Relaxed crystal structures

Mn4SiB4 (Immm), relaxed in r2SCAN:
{"group": "Immm", "cell": {"a": 2.929, "b": 17.736, "c": 3.001}, "sites": [["Si", "2a", 0, 0, 0], ["Mn", "4g", 0, 0.5799, 0], ["Mn", "4h", 0, 0.2042, 0.5], ["B", "4g", 0, 0.1162, 0], ["B", "4h", 0, 0.6708, 0.5]]}

Cr2Mn2SiB4 (Immm), relaxed in r2SCAN:
{"group": "Immm", "cell": {"a": 2.925, "b": 17.977, "c": 2.949}, "sites": [["Si", "2a", 0, 0, 0], ["Cr", "4g", 0, 0.58, 0], ["Mn", "4h", 0, 0.2047, 0.5], ["B", "4g", 0, 0.1173, 0], ["B", "4h", 0, 0.672, 0.5]]}

Mn4SiB4 (Immm), relaxed in r2SCAN:
{"group": "Immm", "cell": {"a": 2.917, "b": 2.974, "c": 37.788}, "sites": [["Mn", "4i", 0, 0, 0.0676], ["Mn", "4i", 0, 0, 0.2715], ["Mn", "4j", 0.5, 0, 0.1274], ["Mn", "4j", 0.5, 0, 0.3297], ["Si", "4i", 0, 0, 0.469], ["B", "4i", 0, 0, 0.2134], ["B", "4i", 0, 0, 0.4135], ["B", "4j", 0.5, 0, 0.1856], ["B", "4j", 0.5, 0, 0.3881]]}

Mn3FeSiB4 (Immm), relaxed in r2SCAN:
{"group": "Immm", "cell": {"a": 2.911, "b": 2.929, "c": 38.044}, "sites": [["Mn", "4i", 0, 0, 0.1272], ["Mn", "4i", 0, 0, 0.3302], ["Mn", "4j", 0.5, 0, 0.2712], ["Fe", "4j", 0.5, 0, 0.0657], ["Si", "4j", 0.5, 0, 0.4691], ["B", "4i", 0, 0, 0.1857], ["B", "4i", 0, 0, 0.3883], ["B", "4j", 0.5, 0, 0.2132], ["B", "4j", 0.5, 0, 0.4135]]}

Mn2Be6Si (P-3m1), relaxed in r2SCAN:
{"group": "P-3m1", "cell": {"a": 4.227, "c": 10.325}, "sites": [["Si", "2c", 0, 0, 0.1382], ["Mn", "2d", "1/3", "2/3", 0.8004], ["Mn", "2d", "1/3", "2/3", 0.5445], ["Be", "3e", 0.5, 0, 0], ["Be", "6i", 0.1676, 0.8324, 0.3317], ["Be", "1b", 0, 0, 0.5], ["Be", "2d", "1/3", "2/3", 0.1672]]}

W2Mn2SiB4 (Immm), relaxed in r2SCAN:
{"group": "Immm", "cell": {"a": 3.021, "b": 18.684, "c": 3.092}, "sites": [["Si", "2a", 0, 0, 0], ["W", "4g", 0, 0.5813, 0], ["Mn", "4h", 0, 0.2071, 0.5], ["B", "4g", 0, 0.1237, 0], ["B", "4h", 0, 0.6766, 0.5]]}

Mn9Si2B8 (Immm), relaxed in r2SCAN:
{"group": "Immm", "cell": {"a": 2.922, "b": 2.975, "c": 38.314}, "sites": [["Mn", "2a", 0, 0, 0], ["Mn", "4i", 0, 0, 0.0714], ["Mn", "4i", 0, 0, 0.2711], ["Mn", "4j", 0.5, 0, 0.1291], ["Mn", "4j", 0.5, 0, 0.3286], ["Si", "4i", 0, 0, 0.4675], ["B", "4i", 0, 0, 0.2139], ["B", "4i", 0, 0, 0.4126], ["B", "4j", 0.5, 0, 0.1865], ["B", "4j", 0.5, 0, 0.3865]]}

CrMnB3 (Cmcm), relaxed in r2SCAN:
{"group": "Cmcm", "cell": {"a": 3.044, "b": 20.784, "c": 3.023}, "sites": [["Cr", "4c", 0, 0.4399, 0.25], ["Mn", "4c", 0, 0.2922, 0.25], ["B", "4c", 0, 0.0204, 0.25], ["B", "4c", 0, 0.104, 0.25], ["B", "4c", 0, 0.8632, 0.25]]}

Cr2Mn7Si2B9 (Cmcm), relaxed in r2SCAN:
{"group": "Cmcm", "cell": {"a": 3.029, "b": 78.779, "c": 2.955}, "sites": [["Cr", "4c", 0, 0.0168, 0.25], ["Cr", "4c", 0, 0.2738, 0.25], ["Mn", "4c", 0, 0.9537, 0.25], ["Mn", "4c", 0, 0.5668, 0.25], ["Mn", "4c", 0, 0.4055, 0.25], ["Mn", "4c", 0, 0.1149, 0.25], ["Mn", "4c", 0, 0.8574, 0.25], ["Mn", "4c", 0, 0.6631, 0.25], ["Mn", "4c", 0, 0.3088, 0.25], ["Si", "4c", 0, 0.2097, 0.25], ["Si", "4c", 0, 0.2413, 0.25], ["B", "4c", 0, 0.4946, 0.25], ["B", "4c", 0, 0.4729, 0.25], ["B", "4c", 0, 0.5391, 0.25], ["B", "4c", 0, 0.9258, 0.25], ["B", "4c", 0, 0.0871, 0.25], ["B", "4c", 0, 0.3777, 0.25], ["B", "4c", 0, 0.6352, 0.25], ["B", "4c", 0, 0.8293, 0.25], ["B", "4c", 0, 0.1831, 0.25]]}

VMn8Si2B9 (Cmcm), relaxed in r2SCAN:
{"group": "Cmcm", "cell": {"a": 2.986, "b": 78.982, "c": 2.94}, "sites": [["V", "4c", 0, 0.0164, 0.25], ["Mn", "4c", 0, 0.2728, 0.25], ["Mn", "4c", 0, 0.9534, 0.25], ["Mn", "4c", 0, 0.5671, 0.25], ["Mn", "4c", 0, 0.405, 0.25], ["Mn", "4c", 0, 0.1155, 0.25], ["Mn", "4c", 0, 0.8568, 0.25], ["Mn", "4c", 0, 0.6638, 0.25], ["Mn", "4c", 0, 0.3084, 0.25], ["Si", "4c", 0, 0.2098, 0.25], ["Si", "4c", 0, 0.2413, 0.25], ["B", "4c", 0, 0.4945, 0.25], ["B", "4c", 0, 0.4725, 0.25], ["B", "4c", 0, 0.5395, 0.25], ["B", "4c", 0, 0.9255, 0.25], ["B", "4c", 0, 0.0877, 0.25], ["B", "4c", 0, 0.3773, 0.25], ["B", "4c", 0, 0.636, 0.25], ["B", "4c", 0, 0.8287, 0.25], ["B", "4c", 0, 0.1837, 0.25]]}

Mn7Si2B6 (Pmmn), relaxed in r2SCAN:
{"group": "Pmmn", "origin": 1, "cell": {"a": 2.932, "b": 2.972, "c": 30.535}, "sites": [["Si", "2a", 0, 0, 0.0227], ["Si", "2a", 0, 0, 0.1043], ["Mn", "2a", 0, 0, 0.941], ["Mn", "2a", 0, 0, 0.8487], ["Mn", "2b", 0, 0.5, 0.2235], ["Mn", "2b", 0, 0.5, 0.7234], ["Mn", "2a", 0, 0, 0.3485], ["Mn", "2a", 0, 0, 0.5985], ["Mn", "2b", 0, 0.5, 0.4736], ["B", "2a", 0, 0, 0.1718], ["B", "2b", 0, 0.5, 0.796], ["B", "2b", 0, 0.5, 0.2955], ["B", "2a", 0, 0, 0.6702], ["B", "2a", 0, 0, 0.4204], ["B", "2b", 0, 0.5, 0.5454]]}

Mn7Si2B6 (I-4m2), relaxed in r2SCAN:
{"group": "I-4m2", "cell": {"a": 2.953, "c": 61.213}, "sites": [["Si", "4f", 0, 0.5, 0.0113], ["Si", "4f", 0, 0.5, 0.052], ["Mn", "4f", 0, 0.5, 0.9706], ["Mn", "4f", 0, 0.5, 0.9246], ["Mn", "4e", 0, 0, 0.1115], ["Mn", "4e", 0, 0, 0.3621], ["Mn", "4f", 0, 0.5, 0.8258], ["Mn", "4f", 0, 0.5, 0.2006], ["Mn", "4e", 0, 0, 0.2632], ["B", "4f", 0, 0.5, 0.0857], ["B", "4e", 0, 0, 0.3983], ["B", "4e", 0, 0, 0.1475], ["B", "4f", 0, 0.5, 0.1645], ["B", "4f", 0, 0.5, 0.7898], ["B", "4e", 0, 0, 0.2272]]}

Mn7Si2B6 (Cmmm), relaxed in r2SCAN:
{"group": "Cmmm", "cell": {"a": 2.944, "b": 91.307, "c": 2.981}, "sites": [["Mn", "2a", 0, 0, 0], ["Mn", "4j", 0, 0.4599, 0.5], ["Mn", "4j", 0, 0.4291, 0.5], ["Mn", "4j", 0, 0.0951, 0.5], ["Mn", "4i", 0, 0.3872, 0], ["Mn", "4i", 0, 0.1368, 0], ["Mn", "4j", 0, 0.3455, 0.5], ["Mn", "4j", 0, 0.1786, 0.5], ["Mn", "4i", 0, 0.3038, 0], ["Mn", "4i", 0, 0.2203, 0], ["Mn", "4j", 0, 0.262, 0.5], ["Si", "4j", 0, 0.4869, 0.5], ["Si", "4i", 0, 0.028, 0], ["Si", "4i", 0, 0.0553, 0], ["B", "4i", 0, 0.0778, 0], ["B", "4i", 0, 0.4114, 0], ["B", "4j", 0, 0.1191, 0.5], ["B", "4j", 0, 0.3695, 0.5], ["B", "4i", 0, 0.1608, 0], ["B", "4i", 0, 0.3278, 0], ["B", "4j", 0, 0.2026, 0.5], ["B", "4j", 0, 0.286, 0.5], ["B", "4i", 0, 0.2443, 0]]}
